Relaxed point defects in FeIr3 (Pm-3m)

Each is one defect in a periodic cell, named by the atoms that it adds and removes. Nearby atoms may have rearranged, and its site needn't be the most stable one. Unless it was free, the lattice is the bulk crystal's, which may come from another functional.

One Ir vacancy (Fe16Ir47, net moment 0.7 μB), relaxed in r2SCAN:
63
Lattice="-7.6354 0 -7.5641 0 -7.6354 -7.5641 -15.2707 -15.2707 -15.1281" pbc="T T T"
Fe -19.089 -19.089 -26.457
Ir -17.177 -19.086 -24.577
Ir -19.086 -17.177 -24.577
Ir -17.132 -20.997 -22.692
Fe -19.085 -19.085 -22.692
Ir -17.18 -17.18 -22.692
Ir -20.997 -17.132 -22.692
Fe -15.274 -15.274 -22.692
Ir -17.177 -19.086 -20.808
Ir -13.362 -19.11 -20.779
Ir -19.086 -17.177 -20.808
Ir -15.273 -17.183 -20.808
Ir -17.183 -15.273 -20.808
Ir -19.11 -13.362 -20.779
Ir -13.362 -17.18 -18.91
Fe -15.271 -15.271 -18.927
Ir -17.18 -13.362 -18.91
Ir -13.362 -13.362 -18.93
Ir -9.547 -15.273 -17.013
Ir -13.362 -15.249 -17.041
Ir -15.249 -13.362 -17.041
Ir -11.475 -13.362 -17.041
Ir -13.362 -11.475 -17.041
Ir -9.547 -11.451 -17.013
Ir -15.273 -9.547 -17.013
Ir -11.451 -9.547 -17.013
Fe -15.24 -15.24 -15.128
Fe -11.483 -15.24 -15.128
Ir -9.592 -13.362 -15.128
Fe -15.24 -11.483 -15.128
Fe -11.483 -11.483 -15.128
Fe -7.639 -11.45 -15.128
Ir -13.362 -9.592 -15.128
Ir -9.544 -9.544 -15.128
Fe -11.45 -7.639 -15.128
Ir -7.643 -13.362 -13.256
Ir -13.362 -7.643 -13.256
Ir -9.547 -11.451 -13.243
Ir -11.451 -9.547 -13.243
Ir -7.638 -9.541 -13.243
Ir -9.541 -7.638 -13.243
Ir -5.727 -7.613 -13.215
Ir -7.613 -5.727 -13.215
Fe -7.635 -11.453 -11.363
Fe -11.453 -7.635 -11.363
Ir -9.544 -9.544 -11.346
Ir -5.727 -9.544 -11.346
Fe -7.635 -7.635 -11.329
Fe -3.818 -7.635 -11.329
Ir -9.544 -5.727 -11.346
Ir -5.727 -5.727 -11.327
Fe -7.635 -3.818 -11.329
Ir -5.727 -7.643 -9.436
Ir -1.906 -7.638 -9.449
Ir -7.643 -5.727 -9.436
Ir -3.81 -5.727 -9.436
Ir -5.727 -3.81 -9.436
Ir -7.638 -1.906 -9.449
Ir -5.727 -5.727 -7.564
Ir -3.81 -5.727 -5.692
Ir -5.727 -3.81 -5.692
Fe -3.818 -3.818 -3.799
Ir -1.909 -1.909 -3.782
